Relaxed structures from a DFT study of these cases:
- atomic H on the Si-terminated IrSi(011) surface; axes b < a < c, 1.3 H atoms/nm²
- subsurface interstitial H under the Si-terminated IrSi(011) surface; axes b < a < c, 1.3 H atoms/nm²
- inward diffusion of H at the Si-terminated IrSi(011) surface; axes b < a < c, 1.3 H atoms/nm²
- outward diffusion of H at the Si-terminated IrSi(011) surface; axes b < a < c, 1.3 H atoms/nm²
- the transition state for diffusion of H into the Si-terminated IrSi(011) surface; axes b < a < c, 1.3 H atoms/nm²

They can include metastable forms, forms that only their symmetry keeps from distorting, and reference structures, such as a clean host or a free molecule. Many lattices were held, and may come from another functional. Learned potentials proposed many of the starting structures, and made any amorphous part.

A slab (1 H, 32 Ir and 32 Si atoms), relaxed in rev-vdW-DF2 with the first 20 atoms held:
65
Lattice="9.0045 0 0 -2.1388 8.7468 0 0 0 24.1" pbc="T T F"
Si 1.628 0.965 5.5
Si 7.384 2.563 5.5
Si 5.061 5.339 5.5
Si 1.812 6.936 5.5
Ir 3.87 0.513 6.288
Ir 8.356 0.492 6.288
Ir 2.784 4.865 6.288
Ir 7.303 4.887 6.288
Ir 0.675 2.987 6.55
Ir 5.194 3.008 6.55
Ir -0.377 7.381 6.55
Ir 4.108 7.36 6.55
Si 6.166 0.937 7.338
Si 2.918 2.535 7.338
Si 0.594 5.311 7.338
Si 6.351 6.908 7.338
Si 2.835 0.018 8.418
Si 8.591 1.615 8.418
Si 6.268 4.391 8.418
Si 3.02 5.989 8.418
Ir -0.493 3.935 9.204
Ir 4 3.907 9.223
Ir -1.567 8.282 9.235
Ir 2.941 8.305 9.25
Ir 5.318 6.404 9.444
Ir 1.881 2.03 9.456
Ir 6.409 2.056 9.458
Ir 0.84 6.427 9.465
Si 1.795 4.332 10.242
Si 5.246 8.724 10.246
Si 4.125 1.586 10.282
Si -1.436 5.953 10.256
Si 7.52 3.428 11.34
Si 4.243 5.032 11.334
Si 0.824 0.651 11.359
Si 1.893 7.823 11.362
Ir 5.226 2.967 12.141
Ir 4.146 7.351 12.119
Ir 0.736 2.951 12.215
Ir -0.358 7.331 12.181
Ir 7.623 1.089 12.345
Ir 2.034 5.472 12.314
Ir 3.104 1.098 12.433
Ir 6.546 5.453 12.356
Si 5.371 0.645 13.159
Si 3.035 3.444 13.16
Si -0.23 4.993 13.168
Si 6.428 7.771 13.188
Si -0.282 2.377 14.336
Si 5.545 4.061 14.311
Si 3.163 6.762 14.29
Si -0.052 8.453 14.327
Ir 6.469 1.909 15.017
Ir 0.884 6.298 14.962
Ir 5.458 6.374 15.022
Ir 4.341 0.084 15.201
Ir 1.973 1.978 15.165
Ir 8.871 0.109 15.285
Ir 3.317 4.495 15.26
Ir 7.772 4.451 15.251
Si 4.31 2.433 15.848
Si 1.018 4.055 15.82
Si 4.427 8.365 15.849
Si -1.292 6.784 15.851
H 1.752 1.622 16.719

A slab (1 H, 32 Ir and 32 Si atoms), relaxed in rev-vdW-DF2 with the first 20 atoms held:
65
Lattice="9.0045 0 0 -2.1388 8.7468 0 0 0 24.1" pbc="T T F"
Si 1.628 0.965 5.5
Si 7.384 2.563 5.5
Si 5.061 5.339 5.5
Si 1.812 6.936 5.5
Ir 3.87 0.513 6.288
Ir 8.356 0.492 6.288
Ir 2.784 4.865 6.288
Ir 7.303 4.887 6.288
Ir 0.675 2.987 6.55
Ir 5.194 3.008 6.55
Ir -0.377 7.381 6.55
Ir 4.108 7.36 6.55
Si 6.166 0.937 7.338
Si 2.918 2.535 7.338
Si 0.594 5.311 7.338
Si 6.351 6.908 7.338
Si 2.835 0.018 8.418
Si 8.591 1.615 8.418
Si 6.268 4.391 8.418
Si 3.02 5.989 8.418
Ir -0.494 3.932 9.244
Ir 4.002 3.912 9.229
Ir -1.57 8.282 9.224
Ir 2.94 8.309 9.206
Ir 1.885 2.033 9.449
Ir 5.315 6.405 9.448
Ir 6.412 2.055 9.462
Ir 0.836 6.428 9.451
Si 5.236 8.713 10.247
Si 4.139 1.581 10.26
Si 1.811 4.353 10.26
Si -1.447 5.955 10.283
Si 0.829 0.647 11.341
Si 1.95 7.79 11.338
Si 7.497 3.43 11.365
Si 4.272 5.012 11.352
Ir 0.735 2.96 12.149
Ir -0.329 7.324 12.139
Ir 5.233 2.957 12.178
Ir 4.176 7.318 12.175
Ir 7.629 1.079 12.336
Ir 3.14 1.065 12.367
Ir 2.077 5.44 12.376
Ir 6.565 5.456 12.432
Si 5.368 0.61 13.185
Si 3.036 3.387 13.207
Si -0.185 5.002 13.194
Si 6.481 7.787 13.17
Si -0.229 2.356 14.319
Si 5.583 4.031 14.327
Si 3.208 6.712 14.315
Si 0.015 8.396 14.318
Ir 6.506 1.873 15.016
Ir 2.086 1.989 15.016
Ir 0.947 6.244 15.052
Ir 5.469 6.32 15.196
Ir 4.383 0.026 15.26
Ir 8.937 0.085 15.259
Ir 7.822 4.411 15.25
Ir 3.37 4.452 15.392
Si 4.336 2.353 15.876
Si 1.052 3.958 15.879
Si -1.231 6.762 15.87
Si 4.494 8.37 15.86
H 4.594 5.474 16.428

A slab (1 H, 32 Ir and 32 Si atoms), relaxed in rev-vdW-DF2 with the first 20 atoms held:
65
Lattice="9.0045 0 0 -2.1388 8.7468 0 0 0 24.1" pbc="T T F"
Si 1.628 0.965 5.5
Si 7.384 2.563 5.5
Si 5.061 5.339 5.5
Si 1.812 6.936 5.5
Ir 3.87 0.513 6.288
Ir 8.356 0.492 6.288
Ir 2.784 4.865 6.288
Ir 7.303 4.887 6.288
Ir 0.675 2.987 6.55
Ir 5.194 3.008 6.55
Ir -0.377 7.381 6.55
Ir 4.108 7.36 6.55
Si 6.166 0.937 7.338
Si 2.918 2.535 7.338
Si 0.594 5.311 7.338
Si 6.351 6.908 7.338
Si 2.835 0.018 8.418
Si 8.591 1.615 8.418
Si 6.268 4.391 8.418
Si 3.02 5.989 8.418
Ir -0.473 3.932 9.241
Ir 4 3.906 9.248
Ir -1.572 8.28 9.24
Ir 2.96 8.303 9.251
Ir 0.839 6.444 9.45
Ir 1.883 2.029 9.468
Ir 6.415 2.068 9.464
Ir 5.314 6.397 9.461
Si 4.143 1.593 10.224
Si 1.795 4.357 10.238
Si -1.425 5.969 10.21
Si 5.229 8.716 10.227
Si 0.724 0.735 11.331
Si 7.405 3.498 11.333
Si 4.15 5.093 11.341
Si 1.83 7.86 11.34
Ir 5.128 3.024 12.122
Ir 0.63 3.055 12.125
Ir -0.45 7.404 12.097
Ir 4.069 7.416 12.122
Ir 3.006 1.155 12.277
Ir 7.528 1.176 12.283
Ir 1.957 5.543 12.309
Ir 6.438 5.532 12.254
Si 5.257 0.701 13.122
Si 2.928 3.475 13.134
Si -0.332 5.095 13.142
Si 6.356 7.844 13.105
Si -0.397 2.496 14.285
Si 5.449 4.154 14.278
Si 3.069 6.895 14.341
Si -0.156 8.528 14.275
Ir 6.337 1.98 14.921
Ir 1.931 2.111 14.924
Ir 5.383 6.473 14.88
Ir 0.772 6.381 14.959
Ir 8.75 0.237 15.145
Ir 4.215 0.169 15.151
Ir 7.67 4.539 15.218
Ir 3.224 4.606 15.194
Si 4.18 2.509 15.807
Si 0.926 4.101 15.791
Si -1.432 6.907 15.809
Si 4.347 8.475 16.022
H 4.258 8.285 17.509

A slab (1 H, 32 Ir and 32 Si atoms), relaxed in rev-vdW-DF2 with the first 20 atoms held:
65
Lattice="9.0045 0 0 -2.1388 8.7468 0 0 0 24.1" pbc="T T F"
Si 1.628 0.965 5.5
Si 7.384 2.563 5.5
Si 5.061 5.339 5.5
Si 1.812 6.936 5.5
Ir 3.87 0.513 6.288
Ir 8.356 0.492 6.288
Ir 2.784 4.865 6.288
Ir 7.303 4.887 6.288
Ir 0.675 2.987 6.55
Ir 5.194 3.008 6.55
Ir -0.377 7.381 6.55
Ir 4.108 7.36 6.55
Si 6.166 0.937 7.338
Si 2.918 2.535 7.338
Si 0.594 5.311 7.338
Si 6.351 6.908 7.338
Si 2.835 0.018 8.418
Si 8.591 1.615 8.418
Si 6.268 4.391 8.418
Si 3.02 5.989 8.418
Ir -0.485 3.932 9.229
Ir 4.001 3.906 9.233
Ir -1.571 8.285 9.231
Ir 2.947 8.305 9.235
Ir 1.883 2.031 9.457
Ir 6.411 2.058 9.46
Ir 0.844 6.431 9.461
Ir 5.316 6.405 9.453
Si -1.427 5.968 10.232
Si 5.235 8.72 10.244
Si 4.138 1.586 10.253
Si 1.807 4.347 10.251
Si 0.791 0.679 11.344
Si 7.476 3.45 11.343
Si 4.219 5.054 11.346
Si 1.9 7.826 11.354
Ir 5.193 3.011 12.137
Ir -0.38 7.376 12.145
Ir 0.706 2.982 12.155
Ir 4.134 7.366 12.155
Ir 3.104 1.108 12.348
Ir 7.573 1.131 12.33
Ir 2.026 5.488 12.343
Ir 6.537 5.498 12.314
Si 5.324 0.654 13.208
Si 2.995 3.418 13.192
Si -0.216 5.008 13.18
Si 6.421 7.845 13.172
H 6.904 5.773 14.159
Si -0.261 2.336 14.33
Si 5.524 3.961 14.35
Si 3.182 6.72 14.328
Si -0.012 8.391 14.324
Ir 2.057 1.966 15.032
Ir 6.49 1.857 15.085
Ir 0.911 6.241 15.058
Ir 5.499 6.318 15.059
Ir 4.364 0.018 15.286
Ir 8.918 0.079 15.299
Ir 7.804 4.398 15.282
Ir 3.343 4.46 15.296
Si 4.289 2.356 15.891
Si 1.048 3.952 15.859
Si 4.48 8.323 15.879
Si -1.221 6.787 15.981

A slab (1 H, 32 Ir and 32 Si atoms), relaxed in rev-vdW-DF2 with the first 20 atoms held:
65
Lattice="9.0045 0 0 -2.1388 8.7468 0 0 0 24.1" pbc="T T F"
Si 1.628 0.965 5.5
Si 7.384 2.563 5.5
Si 5.061 5.339 5.5
Si 1.812 6.936 5.5
Ir 3.87 0.513 6.288
Ir 8.356 0.492 6.288
Ir 2.784 4.865 6.288
Ir 7.303 4.887 6.288
Ir 0.675 2.987 6.55
Ir 5.194 3.008 6.55
Ir -0.377 7.381 6.55
Ir 4.108 7.36 6.55
Si 6.166 0.937 7.338
Si 2.918 2.535 7.338
Si 0.594 5.311 7.338
Si 6.351 6.908 7.338
Si 2.835 0.018 8.418
Si 8.591 1.615 8.418
Si 6.268 4.391 8.418
Si 3.02 5.989 8.418
Ir -0.49 3.93 9.245
Ir 4.005 3.907 9.231
Ir -1.571 8.279 9.242
Ir 2.948 8.31 9.22
Ir 1.889 2.024 9.452
Ir 6.411 2.061 9.475
Ir 0.84 6.429 9.461
Ir 5.314 6.406 9.462
Si 4.141 1.594 10.239
Si 1.805 4.335 10.208
Si -1.438 5.964 10.252
Si 5.23 8.716 10.253
Si 0.759 0.699 11.344
Si 4.215 5.066 11.335
Si 1.892 7.849 11.328
Si 7.426 3.475 11.356
Ir 0.678 3.027 12.107
Ir -0.406 7.38 12.122
Ir 5.154 3.01 12.181
Ir 4.102 7.384 12.173
Ir 3.064 1.099 12.316
Ir 7.572 1.142 12.323
Ir 1.977 5.543 12.253
Ir 6.489 5.506 12.351
Si 5.303 0.67 13.185
Si 2.944 3.338 13.195
Si -0.26 5.066 13.17
Si 6.415 7.828 13.19
H 2.816 5.087 13.662
Si -0.236 2.432 14.3
Si 5.551 4.124 14.336
Si -0.003 8.47 14.311
Si 3.201 6.879 14.412
Ir 6.482 1.953 14.985
Ir 0.915 6.325 15.039
Ir 2.071 2.043 15.08
Ir 5.493 6.439 15.068
Ir 7.802 4.483 15.248
Ir 4.358 0.128 15.293
Ir 8.925 0.182 15.262
Ir 3.352 4.55 15.335
Si 4.33 2.458 15.883
Si 1.036 4.037 15.881
Si -1.259 6.835 15.85
Si 4.5 8.458 15.901

A slab (1 H, 32 Ir and 32 Si atoms), relaxed in rev-vdW-DF2 with the first 20 atoms held:
65
Lattice="9.0045 0 0 -2.1388 8.7468 0 0 0 24.1" pbc="T T F"
Si 1.628 0.965 5.5
Si 7.384 2.563 5.5
Si 5.061 5.339 5.5
Si 1.812 6.936 5.5
Ir 3.87 0.513 6.288
Ir 8.356 0.492 6.288
Ir 2.784 4.865 6.288
Ir 7.303 4.887 6.288
Ir 0.675 2.987 6.55
Ir 5.194 3.008 6.55
Ir -0.377 7.381 6.55
Ir 4.108 7.36 6.55
Si 6.166 0.937 7.338
Si 2.918 2.535 7.338
Si 0.594 5.311 7.338
Si 6.351 6.908 7.338
Si 2.835 0.018 8.418
Si 8.591 1.615 8.418
Si 6.268 4.391 8.418
Si 3.02 5.989 8.418
Ir 2.942 8.317 9.133
Ir -0.49 3.938 9.214
Ir 4.006 3.92 9.245
Ir -1.571 8.292 9.228
Ir 1.891 2.031 9.464
Ir 6.426 2.05 9.453
Ir 0.84 6.431 9.474
Ir 5.311 6.42 9.459
Si 4.164 1.576 10.242
Si 1.804 4.341 10.303
Si -1.433 5.954 10.288
Si 5.234 8.714 10.299
Si 2.108 7.703 11.267
Si 0.867 0.58 11.371
Si 7.595 3.378 11.369
Si 4.315 5.001 11.374
Ir 5.292 2.945 12.144
Ir 0.814 2.875 12.249
Ir 3.243 1.034 12.346
Ir -0.277 7.308 12.272
Ir 4.247 7.26 12.293
Ir 7.674 1.028 12.416
Ir 2.101 5.401 12.427
Ir 6.67 5.405 12.41
H 1.123 8.112 12.923
Si 3.107 3.337 13.196
Si 5.427 0.598 13.286
Si -0.156 4.91 13.283
Si 6.523 7.724 13.263
Si 5.644 3.926 14.35
Si -0.201 2.252 14.399
Si 3.215 6.655 14.419
Si -0.005 8.281 14.575
Ir 2.132 1.882 15.02
Ir 5.546 6.255 15.054
Ir 6.556 1.776 15.159
Ir 0.963 6.145 15.166
Ir 3.405 4.38 15.291
Ir 8.947 0.006 15.383
Ir 7.852 4.296 15.361
Ir 2.274 8.699 15.376
Si 4.366 2.313 15.899
Si 1.121 3.853 15.907
Si 4.523 8.23 15.941
Si -1.255 6.621 15.977

A slab (1 H, 32 Ir and 32 Si atoms), relaxed in rev-vdW-DF2 with the first 20 atoms held:
65
Lattice="9.0045 0 0 -2.1388 8.7468 0 0 0 24.1" pbc="T T F"
Si 1.628 0.965 5.5
Si 7.384 2.563 5.5
Si 5.061 5.339 5.5
Si 1.812 6.936 5.5
Ir 3.87 0.513 6.288
Ir 8.356 0.492 6.288
Ir 2.784 4.865 6.288
Ir 7.303 4.887 6.288
Ir 0.675 2.987 6.55
Ir 5.194 3.008 6.55
Ir -0.377 7.381 6.55
Ir 4.108 7.36 6.55
Si 6.166 0.937 7.338
Si 2.918 2.535 7.338
Si 0.594 5.311 7.338
Si 6.351 6.908 7.338
Si 2.835 0.018 8.418
Si 8.591 1.615 8.418
Si 6.268 4.391 8.418
Si 3.02 5.989 8.418
Ir -0.489 3.923 9.241
Ir 4.005 3.946 9.221
Ir -1.559 8.303 9.218
Ir 2.918 8.32 9.207
Ir 6.383 2.067 9.446
Ir 1.911 2.035 9.455
Ir 0.84 6.432 9.462
Ir 5.358 6.423 9.484
Si 7.442 0.045 10.297
Si 4.139 1.588 10.321
Si 1.817 4.344 10.301
Si -1.406 5.946 10.321
H 3.968 6.811 10.527
Si 0.921 0.53 11.389
Si 7.571 3.317 11.379
Si 4.342 4.813 11.431
Si 1.997 7.725 11.384
Ir 0.788 2.859 12.193
Ir 5.364 2.81 12.306
Ir -0.227 7.211 12.263
Ir 4.217 7.212 12.251
Ir 3.204 0.986 12.446
Ir 2.163 5.304 12.442
Ir 6.627 5.357 12.425
Ir 7.745 0.929 12.463
Si -0.132 4.883 13.24
Si 5.443 0.5 13.269
Si 3.102 3.276 13.301
Si 6.566 7.649 13.281
Si -0.107 2.271 14.387
Si 5.689 3.957 14.437
Si 3.311 6.633 14.423
Si 0.115 8.324 14.422
Ir 6.61 1.786 15.073
Ir 1.034 6.159 15.077
Ir 5.629 6.261 15.144
Ir 2.196 1.88 15.159
Ir 7.929 4.319 15.338
Ir 0.039 0.021 15.356
Ir 3.472 4.387 15.374
Ir 2.351 8.689 15.36
Si 4.449 2.296 15.946
Si 1.171 3.884 15.931
Si -1.131 6.673 15.936
Si 4.61 8.262 15.934

A slab (1 H, 32 Ir and 32 Si atoms), relaxed in rev-vdW-DF2 with the first 20 atoms held:
65
Lattice="9.0045 0 0 -2.1388 8.7468 0 0 0 24.1" pbc="T T F"
Si 1.628 0.965 5.5
Si 7.384 2.563 5.5
Si 5.061 5.339 5.5
Si 1.812 6.936 5.5
Ir 3.87 0.513 6.288
Ir 8.356 0.492 6.288
Ir 2.784 4.865 6.288
Ir 7.303 4.887 6.288
Ir 0.675 2.987 6.55
Ir 5.194 3.008 6.55
Ir -0.377 7.381 6.55
Ir 4.108 7.36 6.55
Si 6.166 0.937 7.338
Si 2.918 2.535 7.338
Si 0.594 5.311 7.338
Si 6.351 6.908 7.338
Si 2.835 0.018 8.418
Si 8.591 1.615 8.418
Si 6.268 4.391 8.418
Si 3.02 5.989 8.418
Ir -0.508 3.931 9.222
Ir 4.013 3.914 9.227
Ir -1.564 8.283 9.234
Ir 2.917 8.309 9.206
Ir 5.285 6.434 9.433
Ir 1.879 2.039 9.45
Ir 6.414 2.044 9.457
Ir 0.833 6.402 9.45
Si 4.142 1.594 10.287
Si 1.845 4.328 10.296
Si 7.512 5.943 10.26
Si 5.249 8.727 10.304
H 0.646 6.051 11.256
Si 0.916 0.606 11.366
Si 7.616 3.374 11.378
Si 4.361 4.974 11.371
Si 2.112 7.83 11.393
Ir 0.835 2.901 12.242
Ir 5.344 2.934 12.208
Ir -0.211 7.318 12.211
Ir 4.286 7.259 12.264
Ir 3.26 1.042 12.429
Ir 7.731 1.022 12.427
Ir 2.172 5.376 12.446
Ir 6.712 5.408 12.427
Si 6.581 7.722 13.245
Si 5.474 0.589 13.278
Si 3.149 3.34 13.256
Si -0.119 4.916 13.31
Si -0.127 2.295 14.409
Si 5.699 3.962 14.387
Si 3.298 6.669 14.415
Si 0.126 8.338 14.402
Ir 6.619 1.806 15.133
Ir 2.194 1.912 15.09
Ir 1.037 6.175 15.123
Ir 5.624 6.285 15.068
Ir 0.044 0.034 15.337
Ir 3.477 4.408 15.342
Ir 2.348 8.718 15.35
Ir 7.913 4.335 15.385
Si 4.438 2.326 15.926
Si 1.181 3.896 15.936
Si -1.145 6.693 15.926
Si 4.611 8.27 15.925

A slab (1 H, 32 Ir and 32 Si atoms), relaxed in rev-vdW-DF2 with the first 20 atoms held:
65
Lattice="9.0045 0 0 -2.1388 8.7468 0 0 0 24.1" pbc="T T F"
Si 1.628 0.965 5.5
Si 7.384 2.563 5.5
Si 5.061 5.339 5.5
Si 1.812 6.936 5.5
Ir 3.87 0.513 6.288
Ir 8.356 0.492 6.288
Ir 2.784 4.865 6.288
Ir 7.303 4.887 6.288
Ir 0.675 2.987 6.55
Ir 5.194 3.008 6.55
Ir -0.377 7.381 6.55
Ir 4.108 7.36 6.55
Si 6.166 0.937 7.338
Si 2.918 2.535 7.338
Si 0.594 5.311 7.338
Si 6.351 6.908 7.338
Si 2.835 0.018 8.418
Si 8.591 1.615 8.418
Si 6.268 4.391 8.418
Si 3.02 5.989 8.418
Ir -0.503 3.931 9.21
Ir 4.006 3.92 9.229
Ir -1.578 8.288 9.212
Ir 2.923 8.313 9.178
Ir 1.87 2.046 9.445
Ir 5.299 6.423 9.445
Ir 6.422 2.045 9.453
Ir 0.85 6.409 9.46
Si 4.157 1.603 10.274
Si 1.817 4.343 10.311
Si -1.442 5.936 10.281
Si 5.213 8.707 10.31
Si 0.795 0.607 11.332
H 0.527 8.611 11.264
Si 7.658 3.357 11.382
Si 4.391 4.946 11.376
Si 2.224 7.648 11.356
Ir 5.366 2.916 12.209
Ir -0.24 7.317 12.17
Ir 0.902 2.85 12.267
Ir 4.373 7.198 12.325
Ir 3.345 0.991 12.429
Ir 7.717 1.027 12.438
Ir 2.169 5.39 12.435
Ir 6.765 5.368 12.444
Si 3.184 3.325 13.238
Si 5.507 0.53 13.297
Si -0.061 4.92 13.295
Si 6.614 7.706 13.254
Si -0.108 2.26 14.417
Si 5.735 3.918 14.394
Si 0.156 8.27 14.388
Si 3.322 6.622 14.451
Ir 2.225 1.866 15.043
Ir 5.652 6.25 15.066
Ir 6.651 1.762 15.155
Ir 1.079 6.135 15.182
Ir 3.507 4.359 15.339
Ir -2.059 8.743 15.341
Ir 7.95 4.304 15.373
Ir 2.37 8.675 15.366
Si 4.461 2.279 15.923
Si 1.213 3.841 15.929
Si -1.114 6.654 15.935
Si 4.646 8.231 15.938

A slab (1 H, 32 Ir and 32 Si atoms), relaxed in rev-vdW-DF2 with the first 20 atoms held:
65
Lattice="9.0045 0 0 -2.1388 8.7468 0 0 0 24.1" pbc="T T F"
Si 1.628 0.965 5.5
Si 7.384 2.563 5.5
Si 5.061 5.339 5.5
Si 1.812 6.936 5.5
Ir 3.87 0.513 6.288
Ir 8.356 0.492 6.288
Ir 2.784 4.865 6.288
Ir 7.303 4.887 6.288
Ir 0.675 2.987 6.55
Ir 5.194 3.008 6.55
Ir -0.377 7.381 6.55
Ir 4.108 7.36 6.55
Si 6.166 0.937 7.338
Si 2.918 2.535 7.338
Si 0.594 5.311 7.338
Si 6.351 6.908 7.338
Si 2.835 0.018 8.418
Si 8.591 1.615 8.418
Si 6.268 4.391 8.418
Si 3.02 5.989 8.418
Ir -0.486 3.932 9.223
Ir 3.999 3.919 9.223
Ir -1.575 8.292 9.213
Ir 2.945 8.312 9.193
Ir 1.892 2.028 9.459
Ir 6.408 2.061 9.452
Ir 0.839 6.434 9.46
Ir 5.324 6.406 9.46
Si 4.145 1.589 10.273
Si 1.807 4.343 10.269
Si -1.427 5.959 10.269
Si 5.24 8.718 10.279
Si 7.536 3.38 11.349
Si 1.995 7.793 11.321
Si 0.852 0.598 11.356
Si 4.293 4.976 11.362
Ir 0.756 2.906 12.186
Ir 5.283 2.929 12.201
Ir -0.288 7.313 12.207
Ir 4.183 7.281 12.207
Ir 3.176 1.048 12.385
Ir 7.665 1.022 12.394
Ir 2.092 5.385 12.394
Ir 6.602 5.434 12.378
Si 5.396 0.584 13.229
Si 3.078 3.348 13.232
Si -0.226 4.883 13.222
Si 6.497 7.733 13.242
H 1.168 6.714 13.312
Si -0.164 2.319 14.368
Si 5.655 4.01 14.367
Si 3.306 6.712 14.41
Si 0.059 8.4 14.401
Ir 6.572 1.849 15.07
Ir 2.155 1.95 15.092
Ir 1 6.228 15.094
Ir 5.597 6.313 15.108
Ir 4.454 0.013 15.326
Ir -0.009 0.076 15.33
Ir 3.428 4.448 15.311
Ir 7.888 4.372 15.342
Si 4.402 2.367 15.896
Si 1.137 3.932 15.905
Si -1.175 6.733 15.917
Si 4.57 8.324 15.918

A slab (1 H, 32 Ir and 32 Si atoms), relaxed in rev-vdW-DF2 with the first 20 atoms held:
65
Lattice="9.0045 0 0 -2.1388 8.7468 0 0 0 24.1" pbc="T T F"
Si 1.628 0.965 5.5
Si 7.384 2.563 5.5
Si 5.061 5.339 5.5
Si 1.812 6.936 5.5
Ir 3.87 0.513 6.288
Ir 8.356 0.492 6.288
Ir 2.784 4.865 6.288
Ir 7.303 4.887 6.288
Ir 0.675 2.987 6.55
Ir 5.194 3.008 6.55
Ir -0.377 7.381 6.55
Ir 4.108 7.36 6.55
Si 6.166 0.937 7.338
Si 2.918 2.535 7.338
Si 0.594 5.311 7.338
Si 6.351 6.908 7.338
Si 2.835 0.018 8.418
Si 8.591 1.615 8.418
Si 6.268 4.391 8.418
Si 3.02 5.989 8.418
Ir -0.48 3.934 9.231
Ir 4.002 3.912 9.237
Ir -1.57 8.284 9.231
Ir 2.948 8.305 9.231
Ir 1.887 2.032 9.46
Ir 6.411 2.062 9.453
Ir 0.838 6.437 9.456
Ir 5.322 6.399 9.464
Si 4.141 1.59 10.244
Si -1.427 5.961 10.249
Si 5.232 8.714 10.228
Si 1.805 4.352 10.252
Si 0.788 0.668 11.343
Si 7.459 3.453 11.343
Si 1.891 7.819 11.343
Si 4.213 5.047 11.353
Ir 0.67 2.991 12.137
Ir 5.19 2.984 12.145
Ir 4.113 7.367 12.146
Ir -0.366 7.354 12.156
Ir 3.061 1.125 12.329
Ir 7.576 1.096 12.306
Ir 2.023 5.472 12.348
Ir 6.514 5.479 12.337
Si 5.272 0.648 13.168
Si 2.992 3.422 13.208
Si -0.248 5.029 13.192
Si 6.451 7.77 13.179
H 7.426 0.692 14.122
Si 5.599 4.065 14.321
Si 3.212 6.77 14.323
Si 0.037 8.452 14.33
Si -0.164 2.449 14.354
Ir 0.944 6.287 15.033
Ir 5.524 6.388 15.049
Ir 6.538 1.911 15.053
Ir 2.108 2.008 15.088
Ir 4.409 0.071 15.297
Ir 8.954 0.129 15.276
Ir 7.833 4.443 15.297
Ir 3.388 4.509 15.283
Si 4.355 2.427 15.876
Si 1.099 4.028 15.894
Si -1.226 6.795 15.856
Si 4.489 8.329 15.975

A slab (1 H, 32 Ir and 32 Si atoms), relaxed in rev-vdW-DF2 with the first 20 atoms held:
65
Lattice="9.0045 0 0 -2.1388 8.7468 0 0 0 24.1" pbc="T T F"
Si 1.628 0.965 5.5
Si 7.384 2.563 5.5
Si 5.061 5.339 5.5
Si 1.812 6.936 5.5
Ir 3.87 0.513 6.288
Ir 8.356 0.492 6.288
Ir 2.784 4.865 6.288
Ir 7.303 4.887 6.288
Ir 0.675 2.987 6.55
Ir 5.194 3.008 6.55
Ir -0.377 7.381 6.55
Ir 4.108 7.36 6.55
Si 6.166 0.937 7.338
Si 2.918 2.535 7.338
Si 0.594 5.311 7.338
Si 6.351 6.908 7.338
Si 2.835 0.018 8.418
Si 8.591 1.615 8.418
Si 6.268 4.391 8.418
Si 3.02 5.989 8.418
Ir -0.48 3.926 9.245
Ir 3.995 3.917 9.202
Ir -1.573 8.29 9.25
Ir 2.952 8.305 9.232
Ir 1.892 2.028 9.459
Ir 6.406 2.062 9.459
Ir 0.838 6.432 9.452
Ir 5.323 6.404 9.456
Si 4.147 1.6 10.244
Si 1.812 4.348 10.246
Si -1.434 5.954 10.247
Si 5.238 8.736 10.274
Si 4.238 5.005 11.337
Si 1.891 7.816 11.335
Si 0.776 0.677 11.362
Si 7.47 3.425 11.358
Ir 0.704 2.993 12.147
Ir -0.374 7.351 12.131
Ir 4.133 7.351 12.113
Ir 5.226 2.963 12.215
Ir 3.082 1.11 12.322
Ir 2.04 5.471 12.337
Ir 6.523 5.469 12.342
Ir 7.597 1.1 12.419
Si 5.302 0.614 13.151
Si 3.003 3.422 13.175
Si -0.24 5.03 13.173
Si 6.423 7.758 13.169
Si -0.281 2.419 14.311
Si 5.552 4.091 14.334
Si 3.173 6.771 14.293
Si -0.029 8.457 14.297
Ir 2.023 2.025 14.992
Ir 0.898 6.313 14.995
Ir 5.476 6.385 15.039
Ir 6.483 1.994 15.146
Ir 4.357 0.088 15.248
Ir 8.881 0.144 15.212
Ir 3.314 4.523 15.259
Ir 7.798 4.482 15.274
Si 4.241 2.424 15.808
Si 1.032 4.03 15.843
Si -1.278 6.836 15.842
Si 4.45 8.362 15.841
H 6.769 2.321 16.697

A slab (1 H, 32 Ir and 32 Si atoms), relaxed in rev-vdW-DF2 with the first 20 atoms held:
65
Lattice="9.0045 0 0 -2.1388 8.7468 0 0 0 24.1" pbc="T T F"
Si 1.628 0.965 5.5
Si 7.384 2.563 5.5
Si 5.061 5.339 5.5
Si 1.812 6.936 5.5
Ir 3.87 0.513 6.288
Ir 8.356 0.492 6.288
Ir 2.784 4.865 6.288
Ir 7.303 4.887 6.288
Ir 0.675 2.987 6.55
Ir 5.194 3.008 6.55
Ir -0.377 7.381 6.55
Ir 4.108 7.36 6.55
Si 6.166 0.937 7.338
Si 2.918 2.535 7.338
Si 0.594 5.311 7.338
Si 6.351 6.908 7.338
Si 2.835 0.018 8.418
Si 8.591 1.615 8.418
Si 6.268 4.391 8.418
Si 3.02 5.989 8.418
Ir -0.485 3.92 9.229
Ir 3.991 3.938 9.206
Ir -1.575 8.305 9.223
Ir 2.95 8.299 9.233
Ir 6.375 2.084 9.434
Ir 5.343 6.419 9.446
Ir 1.903 2.03 9.457
Ir 0.83 6.437 9.451
Si 7.378 0.035 10.26
Si 4.138 1.577 10.302
Si 1.8 4.344 10.283
Si -1.404 5.929 10.295
H 5.647 6.661 11.265
Si 0.89 0.553 11.377
Si 7.564 3.334 11.372
Si 4.259 4.84 11.394
Si 1.988 7.72 11.367
Ir 0.776 2.867 12.2
Ir 4.206 7.218 12.207
Ir -0.261 7.253 12.239
Ir 5.33 2.866 12.266
Ir 7.704 0.948 12.425
Ir 3.199 1.003 12.423
Ir 2.12 5.339 12.423
Ir 6.655 5.368 12.446
Si 5.425 0.525 13.243
Si 3.085 3.297 13.282
Si -0.136 4.901 13.253
Si 6.56 7.7 13.313
Si -0.126 2.271 14.384
Si 5.676 3.961 14.418
Si 3.304 6.643 14.4
Si 0.108 8.328 14.407
Ir 6.603 1.793 15.07
Ir 2.184 1.888 15.141
Ir 1.032 6.164 15.087
Ir 5.62 6.272 15.132
Ir 7.916 4.326 15.341
Ir 2.346 8.699 15.337
Ir 0.036 0.033 15.387
Ir 3.46 4.396 15.358
Si 4.435 2.304 15.926
Si 1.161 3.885 15.927
Si -1.135 6.677 15.937
Si 4.598 8.272 15.926
